Relaxed structures from a DFT study of the gas-phase addition RuO4 + HI → RuO3(OH)I

They can include metastable forms and fragments. Learned potentials proposed many of the starting structures.

A free molecule (1 H, 1 I, 4 O and 1 Ru atoms, singlet), relaxed in ωB97X-D3(BJ):
7
pbc="F F F"
Ru -0.285 -0.11 -0.07
I -0.35 -0.059 -2.704
O 0.527 0.702 1.448
H 1.359 0.233 1.624
O -1.387 -1.276 0.293
O 1.209 -0.846 -0.342
O -1.071 1.357 -0.248
